Relaxed structures: GaAs0.6875Sb0.3125/Al0.9375Ga0.0625As0.6875Sb0.3125 on GaAs(001)

Each layer is strained to the substrate's lattice, and an alloy is one quasirandom cell.

Bulk Al0.9375Ga0.0625As0.6875Sb0.3125, strained in its (001) plane (15 Al, 11 As, 1 Ga and 5 Sb atoms), relaxed in r2SCAN+rVV10:
32
Lattice="7.9917 0 0 0 7.9917 0 0 0 11.9548" pbc="T T T"
Al 0.005 4.016 0.533
Al 3.999 3.875 0.65
Al 0.079 7.979 0.638
Al 3.887 0.1 0.757
Sb 1.962 4.008 2.238
Sb 6.037 4.017 2.24
As 1.945 7.978 2.242
Sb 6.017 7.985 2.246
Al 1.879 1.903 3.744
Al 1.996 6.084 3.83
Al 6.134 2.007 3.853
Al 5.987 6 3.934
As 0.042 1.986 5.334
Sb 3.979 1.982 5.293
As 0.022 6.008 5.317
As 3.969 6.014 5.33
Al 0.016 3.991 6.738
Al 0.005 0.007 6.754
Ga 3.976 4.067 6.827
Al 3.996 7.907 6.864
As 1.965 0.008 8.22
As 6.031 0.007 8.215
As 1.962 3.99 8.223
As 6.025 3.99 8.215
Al 1.901 5.996 9.599
Al 6.098 6.008 9.614
Al 1.989 1.997 9.665
Al 6 1.982 9.68
As 0.011 1.978 11.122
As 3.98 1.96 11.109
As 0.016 6.023 11.113
Sb 3.988 6.013 11.138

A superlattice of the two layers (23 Al, 33 As, 25 Ga and 15 Sb atoms), relaxed in r2SCAN:
96
Lattice="7.9917 0 0 0 7.9917 0 0 0 35.6938" pbc="T T T"
Ga 0.035 4.028 0.826
Ga 3.902 7.907 0.802
Ga 0.075 7.968 0.753
Ga 3.969 4.079 0.876
As 1.991 4.031 2.307
As 6.005 4.031 2.267
As 1.98 7.968 2.261
Sb 5.995 7.967 2.289
Ga 1.996 1.983 3.666
Ga 1.989 6.021 3.734
Ga 5.991 2.094 3.758
Ga 6.001 5.906 3.828
As 0.028 1.999 5.13
As 3.964 2.001 5.131
As 0.03 5.999 5.188
As 3.966 5.999 5.2
Ga 0.092 3.985 6.537
Ga 0.003 0.015 6.597
Ga 3.992 0.036 6.619
Ga 3.897 3.969 6.562
As 1.983 0.026 8.048
As 6.01 0.044 8.046
As 1.979 3.965 8.035
Sb 6.005 3.978 8.063
Ga 1.996 5.972 9.404
Ga 1.928 2.016 9.509
Ga 5.99 6.109 9.514
Ga 6.094 1.911 9.621
As 0.049 2.01 11.087
Sb 3.975 2.003 11.093
Sb 0.033 5.994 11.074
Sb 3.958 5.984 11.087
Ga 0.118 0.094 12.573
Ga 7.982 3.917 12.649
Ga 3.859 0.001 12.673
Ga 4.017 3.988 12.744
As 1.963 0.024 14.146
Sb 6.008 0.02 14.082
As 1.981 3.972 14.102
As 6.018 3.967 14.165
Ga 1.98 5.98 15.511
Ga 1.991 2.011 15.569
Ga 6.006 5.94 15.613
Ga 5.995 2.043 15.675
As 3.954 1.988 17.041
As 0.036 6 16.987
As 3.956 5.998 16.982
As 0.036 1.99 17.053
Al 0.029 4.026 18.394
Al 3.965 4.009 18.402
Al 0.091 7.957 18.462
Al 3.889 7.973 18.471
Sb 6.002 4.041 20.015
As 1.981 7.943 20.022
Sb 5.994 7.954 20.014
Sb 1.99 4.026 20.069
Al 1.911 1.881 21.512
Al 6.105 2.002 21.596
Al 5.986 5.999 21.735
Al 1.998 6.091 21.652
As 0.034 1.979 23.068
Sb 3.986 1.972 23.086
As 0.018 6.008 23.115
As 3.974 6.014 23.135
Al 0.002 0.018 24.527
Al 0.016 3.974 24.506
Ga 3.978 4.06 24.616
Al 3.998 7.906 24.659
As 1.959 0.01 25.999
As 6.037 0.009 25.994
As 1.957 3.983 26.001
As 6.031 3.982 25.994
Al 1.986 1.994 27.447
Al 1.899 5.994 27.376
Al 6.101 6.007 27.385
Al 6 1.976 27.457
As 0.006 1.971 28.897
As 3.983 1.952 28.882
As 0.012 6.024 28.887
Sb 3.993 6.012 28.913
Al 7.98 4.012 30.25
Al 4.012 3.866 30.37
Al 0.078 7.978 30.371
Al 3.89 0.1 30.492
Sb 1.958 3.999 31.924
Sb 6.022 0 31.989
Sb 6.038 4.006 31.979
As 1.943 7.983 31.972
Al 1.869 1.922 33.461
Al 1.994 6.059 33.521
Al 6.15 2.005 33.612
Al 5.983 5.998 33.663
Sb 3.964 2.01 35.008
As 0.037 5.988 35.014
As 3.946 5.983 35.022
As 0.064 2.009 35.092
